Relaxed crystal structures

LaNi4Ga6 (P-6m2), relaxed in r2SCAN:
{"group": "P-6m2", "cell": {"a": 6.918, "c": 3.981}, "sites": [["La", "1a", 0, 0, 0], ["Ni", "1c", "1/3", "2/3", 0], ["Ni", "3k", 0.7882, 0.2118, 0.5], ["Ga", "3j", 0.5347, 0.4653, 0], ["Ga", "3k", 0.2011, 0.7989, 0.5]]}

Ni4Ga3Si (R3), relaxed in r2SCAN:
{"group": "R3", "cell": {"a": 6.511, "c": 7.789}, "sites": [["Ni", "3a", 0, 0, 0], ["Ni", "9b", 0.0302, 0.2625, 0.4924], ["Ga", "9b", 0.1085, 0.709, 0.918], ["Si", "3a", 0, 0, 0.7093]]}

Ni2Ga2Si (P-3m1), relaxed in r2SCAN:
{"group": "P-3m1", "cell": {"a": 3.92, "c": 4.888}, "sites": [["Ni", "2d", "1/3", "2/3", 0.1392], ["Ga", "2d", "1/3", "2/3", 0.6381], ["Si", "1a", 0, 0, 0]]}

LaNiGa2 (Cmmm), relaxed in r2SCAN:
{"group": "Cmmm", "cell": {"a": 4.234, "b": 17.572, "c": 4.246}, "sites": [["La", "4i", 0, 0.3588, 0], ["Ni", "4j", 0, 0.0712, 0.5], ["Ga", "2a", 0, 0, 0], ["Ga", "2c", 0.5, 0, 0.5], ["Ga", "4j", 0, 0.2093, 0.5]]}

SrNi2Ga5 (Immm), relaxed in r2SCAN:
{"group": "Immm", "cell": {"a": 4.004, "b": 6.945, "c": 9.871}, "sites": [["Sr", "2a", 0, 0, 0], ["Ni", "4j", 0.5, 0, 0.2699], ["Ga", "2d", 0.5, 0, 0.5], ["Ga", "8l", 0, 0.1918, 0.3387]]}

Ni6ZnGa8 (R-3), relaxed in r2SCAN:
{"group": "R-3", "cell": {"a": 6.963, "c": 14.527}, "sites": [["Ni", "18f", 0.0004, 0.3365, 0.9522], ["Zn", "3a", 0, 0, 0], ["Ga", "6c", 0, 0, 0.333], ["Ga", "18f", 0.0023, 0.328, 0.1191]]}
